Relaxed structures from a DFT study of TaCpN adsorbed on N-terminated ε-TaN(10-11)

They can include metastable forms and reference structures, such as a clean host or a free molecule. Learned potentials proposed many of the starting structures, and made any amorphous part.

A slab (C5H5N49Ta49), relaxed in rev-vdW-DF2 with the first 56 atoms held:
108
Lattice="10.7408 0 0 0 10.4199 0 0 0 27.5" pbc="T T F"
N 3.712 1.023 6
N 9.083 3.628 6
N 3.712 6.233 6
N 9.083 8.838 6
Ta 5.541 0 6.553
Ta 0.17 2.605 6.553
Ta 5.541 5.21 6.553
Ta 0.17 7.815 6.553
Ta 2.224 0 6.961
N 7.594 0.559 6.961
Ta 7.594 2.605 6.961
N 2.224 3.164 6.961
Ta 2.224 5.21 6.961
N 7.594 5.769 6.961
Ta 7.594 7.815 6.961
N 2.224 8.374 6.961
Ta 9.648 0 7.369
Ta 4.277 2.605 7.369
Ta 9.648 5.21 7.369
Ta 4.277 7.815 7.369
N 0.735 1.023 7.922
N 6.106 3.628 7.922
N 0.735 6.233 7.922
N 6.106 8.838 7.922
N 5.292 1.023 8.447
N 10.662 3.628 8.447
N 5.292 6.233 8.447
N 10.662 8.838 8.447
Ta 7.12 0 9
Ta 1.75 2.605 9
Ta 7.12 5.21 9
Ta 1.75 7.815 9
Ta 3.803 0 9.408
N 9.174 0.559 9.408
Ta 9.174 2.605 9.408
N 3.803 3.164 9.408
Ta 3.803 5.21 9.408
N 9.174 5.769 9.408
Ta 9.174 7.815 9.408
N 3.803 8.374 9.408
Ta 0.486 0 9.816
Ta 5.857 2.605 9.816
Ta 0.486 5.21 9.816
Ta 5.857 7.815 9.816
N 2.315 1.023 10.369
N 7.685 3.628 10.369
N 2.315 6.233 10.369
N 7.685 8.838 10.369
N 6.872 1.023 10.894
N 1.501 3.628 10.894
N 6.872 6.233 10.894
N 1.501 8.838 10.894
Ta 8.7 0 11.447
Ta 3.33 2.605 11.447
Ta 8.7 5.21 11.447
Ta 3.33 7.815 11.447
N 5.378 3.169 11.84
N 5.389 8.373 11.848
N 0.009 0.555 11.854
Ta 0.01 2.598 11.865
Ta 5.383 5.21 11.862
N 0.022 5.748 11.868
Ta 0.031 7.788 11.85
Ta 5.395 10.412 11.861
Ta 7.44 2.588 12.259
Ta 2.086 5.223 12.286
Ta 7.452 7.817 12.262
Ta 2.059 10.414 12.27
N 3.882 1.012 12.785
N 9.255 3.619 12.817
N 3.897 6.248 12.812
N 9.293 8.827 12.787
N 8.435 0.988 13.337
N 8.424 6.209 13.326
N 3.051 8.82 13.34
N 3.022 3.599 13.353
Ta 4.902 2.603 13.882
Ta 10.362 5.201 13.949
Ta 4.99 7.852 13.914
Ta 10.351 10.412 13.933
N 6.953 3.201 14.247
N 1.639 0.57 14.343
Ta 1.458 2.579 14.264
Ta 6.882 5.243 14.283
N 1.649 5.797 14.342
Ta 1.502 7.801 14.272
N 7.04 8.41 14.315
Ta 6.901 10.41 14.283
Ta 3.741 0.014 14.595
Ta 9.11 7.833 14.592
Ta 9.041 2.561 14.68
Ta 3.78 5.186 14.687
N 5.418 6.277 15.123
N 10.726 3.555 15.165
N 0.009 8.78 15.167
N 5.387 0.995 15.31
N 4.7 3.684 15.686
Ta 6.381 2.573 16.181
H 9.482 2.375 17.095
C 8.432 2.538 17.383
H 8.248 4.782 17.423
C 7.834 3.815 17.695
H 7.779 0.454 17.932
C 7.586 1.524 17.97
C 6.609 3.573 18.37
C 6.481 2.162 18.578
H 5.894 4.331 18.679
H 5.651 1.666 19.076

A slab (C5H5N49Ta49), relaxed in rev-vdW-DF2 with the first 56 atoms held:
108
Lattice="10.7408 0 0 0 10.4199 0 0 0 27.5" pbc="T T F"
N 3.712 1.023 6
N 9.083 3.628 6
N 3.712 6.233 6
N 9.083 8.838 6
Ta 5.541 0 6.553
Ta 0.17 2.605 6.553
Ta 5.541 5.21 6.553
Ta 0.17 7.815 6.553
Ta 2.224 0 6.961
N 7.594 0.559 6.961
Ta 7.594 2.605 6.961
N 2.224 3.164 6.961
Ta 2.224 5.21 6.961
N 7.594 5.769 6.961
Ta 7.594 7.815 6.961
N 2.224 8.374 6.961
Ta 9.648 0 7.369
Ta 4.277 2.605 7.369
Ta 9.648 5.21 7.369
Ta 4.277 7.815 7.369
N 0.735 1.023 7.922
N 6.106 3.628 7.922
N 0.735 6.233 7.922
N 6.106 8.838 7.922
N 5.292 1.023 8.447
N 10.662 3.628 8.447
N 5.292 6.233 8.447
N 10.662 8.838 8.447
Ta 7.12 0 9
Ta 1.75 2.605 9
Ta 7.12 5.21 9
Ta 1.75 7.815 9
Ta 3.803 0 9.408
N 9.174 0.559 9.408
Ta 9.174 2.605 9.408
N 3.803 3.164 9.408
Ta 3.803 5.21 9.408
N 9.174 5.769 9.408
Ta 9.174 7.815 9.408
N 3.803 8.374 9.408
Ta 0.486 0 9.816
Ta 5.857 2.605 9.816
Ta 0.486 5.21 9.816
Ta 5.857 7.815 9.816
N 2.315 1.023 10.369
N 7.685 3.628 10.369
N 2.315 6.233 10.369
N 7.685 8.838 10.369
N 6.872 1.023 10.894
N 1.501 3.628 10.894
N 6.872 6.233 10.894
N 1.501 8.838 10.894
Ta 8.7 0 11.447
Ta 3.33 2.605 11.447
Ta 8.7 5.21 11.447
Ta 3.33 7.815 11.447
N 0.018 0.558 11.848
N 0.008 5.774 11.84
Ta 0.024 2.598 11.862
N 5.379 3.16 11.854
Ta 5.38 5.203 11.865
Ta 0.012 7.815 11.862
N 5.392 8.354 11.868
Ta 5.401 10.394 11.85
Ta 2.082 0.002 12.262
Ta 7.43 2.599 12.27
Ta 2.07 5.193 12.26
Ta 7.456 7.828 12.285
N 3.923 1.012 12.788
N 9.253 3.617 12.785
N 3.884 6.224 12.817
N 9.267 8.853 12.811
N 8.422 1.005 13.341
N 3.064 3.592 13.337
N 3.054 8.815 13.326
N 8.392 6.204 13.352
Ta 10.36 0.037 13.915
Ta 4.98 2.598 13.933
Ta 10.272 5.209 13.882
Ta 4.991 7.806 13.949
N 1.669 0.595 14.315
Ta 1.531 2.595 14.284
N 7.01 3.175 14.343
Ta 6.829 5.185 14.264
N 1.583 5.808 14.251
Ta 1.512 7.849 14.282
N 7.019 8.402 14.341
Ta 6.872 10.406 14.272
Ta 3.74 0.018 14.592
Ta 9.111 2.62 14.595
Ta 3.672 5.165 14.68
Ta 9.148 7.793 14.686
N 0.047 8.881 15.124
N 5.38 0.966 15.167
N 5.356 6.161 15.165
N 0.018 3.601 15.312
N 10.065 6.289 15.685
Ta 1.005 5.184 16.183
H 4.103 4.942 17.09
H 2.939 7.396 17.346
C 3.059 5.147 17.375
C 2.498 6.45 17.648
H 2.351 3.1 17.999
C 2.187 4.175 17.997
C 1.272 6.264 18.338
C 1.105 4.867 18.593
H 0.58 7.052 18.624
H 0.264 4.412 19.112

A slab (C5H5N49Ta49), relaxed in rev-vdW-DF2 with the first 56 atoms held:
108
Lattice="10.7408 0 0 0 10.4199 0 0 0 27.5" pbc="T T F"
N 3.712 1.023 6
N 9.083 3.628 6
N 3.712 6.233 6
N 9.083 8.838 6
Ta 5.541 0 6.553
Ta 0.17 2.605 6.553
Ta 5.541 5.21 6.553
Ta 0.17 7.815 6.553
Ta 2.224 0 6.961
N 7.594 0.559 6.961
Ta 7.594 2.605 6.961
N 2.224 3.164 6.961
Ta 2.224 5.21 6.961
N 7.594 5.769 6.961
Ta 7.594 7.815 6.961
N 2.224 8.374 6.961
Ta 9.648 0 7.369
Ta 4.277 2.605 7.369
Ta 9.648 5.21 7.369
Ta 4.277 7.815 7.369
N 0.735 1.023 7.922
N 6.106 3.628 7.922
N 0.735 6.233 7.922
N 6.106 8.838 7.922
N 5.292 1.023 8.447
N 10.662 3.628 8.447
N 5.292 6.233 8.447
N 10.662 8.838 8.447
Ta 7.12 0 9
Ta 1.75 2.605 9
Ta 7.12 5.21 9
Ta 1.75 7.815 9
Ta 3.803 0 9.408
N 9.174 0.559 9.408
Ta 9.174 2.605 9.408
N 3.803 3.164 9.408
Ta 3.803 5.21 9.408
N 9.174 5.769 9.408
Ta 9.174 7.815 9.408
N 3.803 8.374 9.408
Ta 0.486 0 9.816
Ta 5.857 2.605 9.816
Ta 0.486 5.21 9.816
Ta 5.857 7.815 9.816
N 2.315 1.023 10.369
N 7.685 3.628 10.369
N 2.315 6.233 10.369
N 7.685 8.838 10.369
N 6.872 1.023 10.894
N 1.501 3.628 10.894
N 6.872 6.233 10.894
N 1.501 8.838 10.894
Ta 8.7 0 11.447
Ta 3.33 2.605 11.447
Ta 8.7 5.21 11.447
Ta 3.33 7.815 11.447
N 0.009 5.765 11.845
N 0.011 0.543 11.861
Ta 0.027 2.583 11.851
N 5.381 3.169 11.86
Ta 5.393 5.207 11.858
Ta 0.014 7.809 11.858
N 5.39 8.372 11.852
Ta 5.389 10.411 11.855
Ta 2.063 0.002 12.263
Ta 7.438 2.609 12.272
Ta 2.057 5.208 12.269
Ta 7.44 7.811 12.281
N 3.902 1.028 12.797
N 9.281 3.614 12.785
N 3.894 6.235 12.797
N 9.261 8.837 12.804
N 8.415 1.002 13.321
N 3.049 3.615 13.349
N 8.44 6.19 13.306
N 3.038 8.831 13.32
Ta 4.974 2.641 13.943
Ta 10.353 5.188 13.903
Ta 4.915 7.866 13.907
Ta 10.346 10.407 13.941
Ta 6.859 0.06 14.279
N 1.626 0.577 14.325
Ta 1.505 2.591 14.273
N 7.033 3.183 14.35
N 1.629 5.774 14.336
Ta 1.512 7.794 14.273
Ta 6.956 5.191 14.37
N 6.984 8.45 14.417
Ta 3.717 0.038 14.594
Ta 9.115 2.597 14.589
Ta 3.712 5.269 14.585
Ta 9.105 7.76 14.669
N 5.368 1.014 15.17
N 0.003 3.582 15.157
N 0.018 8.741 15.177
N 5.334 6.262 15.321
N 8.097 6.281 15.86
Ta 6.636 7.46 16.269
H 6.364 0.028 17.389
C 6.429 9.437 17.786
H 4.279 8.811 17.876
H 8.637 9.131 18.035
C 5.327 8.581 18.055
C 7.626 8.742 18.132
C 5.836 7.344 18.542
C 7.263 7.451 18.597
H 5.245 6.48 18.836
H 7.95 6.668 18.907

A slab (C5H5N49Ta49), relaxed in rev-vdW-DF2 with the first 56 atoms held:
108
Lattice="10.7408 0 0 0 10.4199 0 0 0 27.5" pbc="T T F"
N 3.712 1.023 6
N 9.083 3.628 6
N 3.712 6.233 6
N 9.083 8.838 6
Ta 5.541 0 6.553
Ta 0.17 2.605 6.553
Ta 5.541 5.21 6.553
Ta 0.17 7.815 6.553
Ta 2.224 0 6.961
N 7.594 0.559 6.961
Ta 7.594 2.605 6.961
N 2.224 3.164 6.961
Ta 2.224 5.21 6.961
N 7.594 5.769 6.961
Ta 7.594 7.815 6.961
N 2.224 8.374 6.961
Ta 9.648 0 7.369
Ta 4.277 2.605 7.369
Ta 9.648 5.21 7.369
Ta 4.277 7.815 7.369
N 0.735 1.023 7.922
N 6.106 3.628 7.922
N 0.735 6.233 7.922
N 6.106 8.838 7.922
N 5.292 1.023 8.447
N 10.662 3.628 8.447
N 5.292 6.233 8.447
N 10.662 8.838 8.447
Ta 7.12 0 9
Ta 1.75 2.605 9
Ta 7.12 5.21 9
Ta 1.75 7.815 9
Ta 3.803 0 9.408
N 9.174 0.559 9.408
Ta 9.174 2.605 9.408
N 3.803 3.164 9.408
Ta 3.803 5.21 9.408
N 9.174 5.769 9.408
Ta 9.174 7.815 9.408
N 3.803 8.374 9.408
Ta 0.486 0 9.816
Ta 5.857 2.605 9.816
Ta 0.486 5.21 9.816
Ta 5.857 7.815 9.816
N 2.315 1.023 10.369
N 7.685 3.628 10.369
N 2.315 6.233 10.369
N 7.685 8.838 10.369
N 6.872 1.023 10.894
N 1.501 3.628 10.894
N 6.872 6.233 10.894
N 1.501 8.838 10.894
Ta 8.7 0 11.447
Ta 3.33 2.605 11.447
Ta 8.7 5.21 11.447
Ta 3.33 7.815 11.447
N 0.018 0.558 11.848
N 0.008 5.774 11.84
Ta 0.024 2.598 11.861
N 5.38 3.16 11.854
Ta 5.38 5.203 11.865
Ta 0.012 7.815 11.862
N 5.392 8.353 11.868
Ta 5.401 10.393 11.85
Ta 2.082 0.002 12.262
Ta 7.43 2.599 12.27
Ta 2.07 5.193 12.259
Ta 7.457 7.828 12.286
N 3.923 1.012 12.787
N 9.253 3.617 12.785
N 3.885 6.224 12.817
N 9.268 8.852 12.812
N 8.421 1.005 13.341
N 3.065 3.592 13.336
N 3.054 8.814 13.327
N 8.393 6.204 13.353
Ta 10.361 0.037 13.914
Ta 4.981 2.597 13.933
Ta 10.273 5.209 13.882
Ta 4.991 7.805 13.949
N 1.583 5.806 14.246
N 1.669 0.595 14.315
Ta 1.531 2.595 14.282
N 7.01 3.175 14.343
Ta 6.828 5.185 14.264
Ta 1.512 7.847 14.283
N 7.02 8.402 14.342
Ta 6.872 10.405 14.272
Ta 3.74 0.018 14.592
Ta 9.111 2.619 14.595
Ta 3.67 5.165 14.68
Ta 9.151 7.791 14.687
N 0.048 8.882 15.123
N 5.38 0.965 15.167
N 5.356 6.16 15.165
N 0.017 3.6 15.31
N 10.072 6.289 15.685
Ta 1.013 5.175 16.18
H 4.115 4.929 17.077
C 3.069 5.116 17.368
H 2.926 7.363 17.405
C 2.497 6.404 17.682
H 2.384 3.045 17.931
C 2.209 4.118 17.964
C 1.273 6.185 18.367
C 1.12 4.778 18.579
H 0.575 6.957 18.68
H 0.284 4.299 19.085

A slab (C5H5N49Ta49), relaxed in rev-vdW-DF2 with the first 56 atoms held:
108
Lattice="10.7408 0 0 0 10.4199 0 0 0 27.5" pbc="T T F"
N 3.712 1.023 6
N 9.083 3.628 6
N 3.712 6.233 6
N 9.083 8.838 6
Ta 5.541 0 6.553
Ta 0.17 2.605 6.553
Ta 5.541 5.21 6.553
Ta 0.17 7.815 6.553
Ta 2.224 0 6.961
N 7.594 0.559 6.961
Ta 7.594 2.605 6.961
N 2.224 3.164 6.961
Ta 2.224 5.21 6.961
N 7.594 5.769 6.961
Ta 7.594 7.815 6.961
N 2.224 8.374 6.961
Ta 9.648 0 7.369
Ta 4.277 2.605 7.369
Ta 9.648 5.21 7.369
Ta 4.277 7.815 7.369
N 0.735 1.023 7.922
N 6.106 3.628 7.922
N 0.735 6.233 7.922
N 6.106 8.838 7.922
N 5.292 1.023 8.447
N 10.662 3.628 8.447
N 5.292 6.233 8.447
N 10.662 8.838 8.447
Ta 7.12 0 9
Ta 1.75 2.605 9
Ta 7.12 5.21 9
Ta 1.75 7.815 9
Ta 3.803 0 9.408
N 9.174 0.559 9.408
Ta 9.174 2.605 9.408
N 3.803 3.164 9.408
Ta 3.803 5.21 9.408
N 9.174 5.769 9.408
Ta 9.174 7.815 9.408
N 3.803 8.374 9.408
Ta 0.486 0 9.816
Ta 5.857 2.605 9.816
Ta 0.486 5.21 9.816
Ta 5.857 7.815 9.816
N 2.315 1.023 10.369
N 7.685 3.628 10.369
N 2.315 6.233 10.369
N 7.685 8.838 10.369
N 6.872 1.023 10.894
N 1.501 3.628 10.894
N 6.872 6.233 10.894
N 1.501 8.838 10.894
Ta 8.7 0 11.447
Ta 3.33 2.605 11.447
Ta 8.7 5.21 11.447
Ta 3.33 7.815 11.447
Ta 0.015 2.596 11.844
N 5.382 3.161 11.847
Ta 0.021 7.797 11.85
Ta 5.382 0.003 11.867
N 0.008 0.558 11.853
Ta 5.393 5.2 11.86
N 0.017 5.758 11.861
N 5.384 8.379 11.853
Ta 2.066 10.414 12.249
Ta 7.438 2.595 12.268
Ta 2.077 5.213 12.277
Ta 7.441 7.822 12.262
N 3.899 1.036 12.802
N 9.284 3.622 12.797
N 3.905 6.237 12.791
N 9.275 8.833 12.787
N 8.419 6.219 13.33
N 3.023 8.787 13.334
N 8.39 0.982 13.351
N 3.034 3.604 13.359
Ta 10.325 0.016 13.918
Ta 4.98 2.643 13.922
Ta 10.365 5.207 13.947
Ta 4.986 7.83 13.915
Ta 6.815 0.029 14.304
N 1.578 0.548 14.258
N 7.008 3.19 14.308
Ta 6.895 5.219 14.258
N 1.639 5.804 14.327
Ta 1.48 7.805 14.264
N 7.015 8.447 14.304
Ta 1.549 2.543 14.368
Ta 9.107 2.639 14.607
Ta 9.096 7.852 14.592
Ta 3.654 10.41 14.623
Ta 3.72 5.226 14.668
N 5.427 6.238 15.115
N 0.019 3.561 15.18
N 10.732 8.797 15.164
N 5.324 1.038 15.302
N 4.406 3.691 15.748
Ta 3.864 2.019 16.523
H 2.704 9.439 16.483
C 2.966 10.386 17.038
H 0.978 1.054 17.06
C 1.989 0.971 17.452
H 4.991 9.891 17.91
C 4.089 0.078 17.951
C 2.554 1.696 18.542
C 3.841 1.156 18.828
H 2.089 2.531 19.062
H 4.524 1.521 19.593
